Relaxed crystal structures

CuIn2S4 (Fd-3m), relaxed in r2SCAN:
{"group": "Fd-3m", "origin": 2, "cell": {"a": 10.52}, "sites": [["Cu", "8a", 0.125, 0.125, 0.125], ["In", "16d", 0.5, 0.5, 0.5], ["S", "32e", 0.2512, 0.2512, 0.2512]]}

Cu3InS4 (I-42m), relaxed in r2SCAN:
{"group": "I-42m", "cell": {"a": 5.377, "c": 10.586}, "sites": [["In", "2a", 0, 0, 0], ["Cu", "2b", 0, 0, 0.5], ["Cu", "4d", 0, 0.5, 0.25], ["S", "8i", 0.2678, 0.2678, 0.1336]]}

InSnS2 (R-3m), relaxed in PBEsol:
{"group": "R-3m", "cell": {"a": 3.989, "c": 19.771}, "sites": [["In", "3a", 0, 0, 0], ["Sn", "3b", 0, 0, 0.5], ["S", "6c", 0, 0, 0.2513]]}

Y3InS2 (P63/mmc), relaxed in r2SCAN:
{"group": "P6_3/mmc", "cell": {"a": 3.879, "c": 22.002}, "sites": [["Y", "2a", 0, 0, 0], ["Y", "4f", "1/3", "2/3", 0.1455], ["S", "4f", "1/3", "2/3", 0.5735], ["In", "2b", 0, 0, 0.25]]}

Y4InS3 (Pm-3m), relaxed in r2SCAN:
{"group": "Pm-3m", "cell": {"a": 5.729}, "sites": [["In", "1a", 0, 0, 0], ["S", "3c", 0, 0.5, 0.5], ["Y", "3d", 0.5, 0, 0], ["Y", "1b", 0.5, 0.5, 0.5]]}

InTh4S3 (Pm-3m), relaxed in r2SCAN:
{"group": "Pm-3m", "cell": {"a": 5.925}, "sites": [["In", "1a", 0, 0, 0], ["S", "3c", 0, 0.5, 0.5], ["Th", "3d", 0.5, 0, 0], ["Th", "1b", 0.5, 0.5, 0.5]]}

Cd3InS4 (I-42m), relaxed in PBEsol:
{"group": "I-42m", "cell": {"a": 5.917, "c": 11.784}, "sites": [["In", "2a", 0, 0, 0], ["Cd", "2b", 0, 0, 0.5], ["Cd", "4d", 0, 0.5, 0.25], ["S", "8i", 0.2552, 0.2552, 0.127]]}

Hg3InS4 (I-42m), relaxed in PBEsol:
{"group": "I-42m", "cell": {"a": 5.944, "c": 11.844}, "sites": [["In", "2a", 0, 0, 0], ["Hg", "2b", 0, 0, 0.5], ["Hg", "4d", 0, 0.5, 0.25], ["S", "8i", 0.2444, 0.2444, 0.1231]]}

La4InS3 (Pm-3m), relaxed in PBEsol:
{"group": "Pm-3m", "cell": {"a": 5.99}, "sites": [["In", "1a", 0, 0, 0], ["S", "3c", 0, 0.5, 0.5], ["La", "3d", 0.5, 0, 0], ["La", "1b", 0.5, 0.5, 0.5]]}

La5InS4 (I4/m), relaxed in PBEsol:
{"group": "I4/m", "cell": {"a": 9.404, "c": 5.935}, "sites": [["In", "2a", 0, 0, 0], ["La", "2b", 0, 0, 0.5], ["La", "8h", 0.3145, 0.1059, 0], ["S", "8h", 0.1999, 0.3949, 0]]}

La4InS3 (Pm-3m), relaxed in r2SCAN:
{"group": "Pm-3m", "cell": {"a": 6.084}, "sites": [["In", "1a", 0, 0, 0], ["S", "3c", 0, 0.5, 0.5], ["La", "3d", 0.5, 0, 0], ["La", "1b", 0.5, 0.5, 0.5]]}
